Relaxed crystal structures

Rb2HgSnSe4 (I-42m), relaxed in r2SCAN+rVV10:
{"group": "I-42m", "cell": {"a": 8.242, "c": 7.067}, "sites": [["Rb", "4c", 0, 0.5, 0], ["Hg", "2a", 0, 0, 0], ["Sn", "2b", 0, 0, 0.5], ["Se", "8i", 0.1681, 0.1681, 0.2679]]}

Rb2NaSbSe4 (I-42m), relaxed in r2SCAN+rVV10:
{"group": "I-42m", "cell": {"a": 8.258, "c": 7.334}, "sites": [["Rb", "4c", 0, 0.5, 0], ["Na", "2a", 0, 0, 0], ["Sb", "2b", 0, 0, 0.5], ["Se", "8i", 0.1705, 0.1705, 0.2934]]}

Rb2Pb2Se3 (C2/c), relaxed in r2SCAN+rVV10:
{"group": "C2/c", "cell": {"a": 13.278, "b": 9.456, "c": 7.893, "beta": 105.13}, "sites": [["Rb", "8f", 0.0893, 0.1982, 0.0358], ["Pb", "8f", 0.1742, 0.426, 0.5521], ["Se", "4e", 0, 0.4783, 0.25], ["Se", "8f", 0.1741, 0.1444, 0.663]]}

Rb2Pb2Se3 (P21/c), relaxed in r2SCAN+rVV10:
{"group": "P2_1/n", "cell": {"a": 13.805, "b": 14.39, "c": 4.75, "beta": 89.69}, "sites": [["Rb", "4e", 0.3677, 0.4463, 0.7189], ["Rb", "4e", 0.886, 0.4646, 0.7645], ["Pb", "4e", 0.0104, 0.2138, 0.6908], ["Pb", "4e", 0.2384, 0.2687, 0.1904], ["Se", "4e", 0.1284, 0.1107, 0.2673], ["Se", "4e", 0.1267, 0.3656, 0.7494], ["Se", "4e", 0.8827, 0.2943, 0.2739]]}

RbLuSe2 (R-3m), relaxed in r2SCAN+rVV10:
{"group": "R-3m", "cell": {"a": 4.113, "c": 23.645}, "sites": [["Rb", "3a", 0, 0, 0], ["Lu", "3b", 0, 0, 0.5], ["Se", "6c", 0, 0, 0.2314]]}

Rb2NaBiSe4 (I-42m), relaxed in r2SCAN+rVV10:
{"group": "I-42m", "cell": {"a": 8.277, "c": 7.385}, "sites": [["Rb", "4c", 0, 0.5, 0], ["Na", "2a", 0, 0, 0], ["Bi", "2b", 0, 0, 0.5], ["Se", "8i", 0.1764, 0.1764, 0.2848]]}
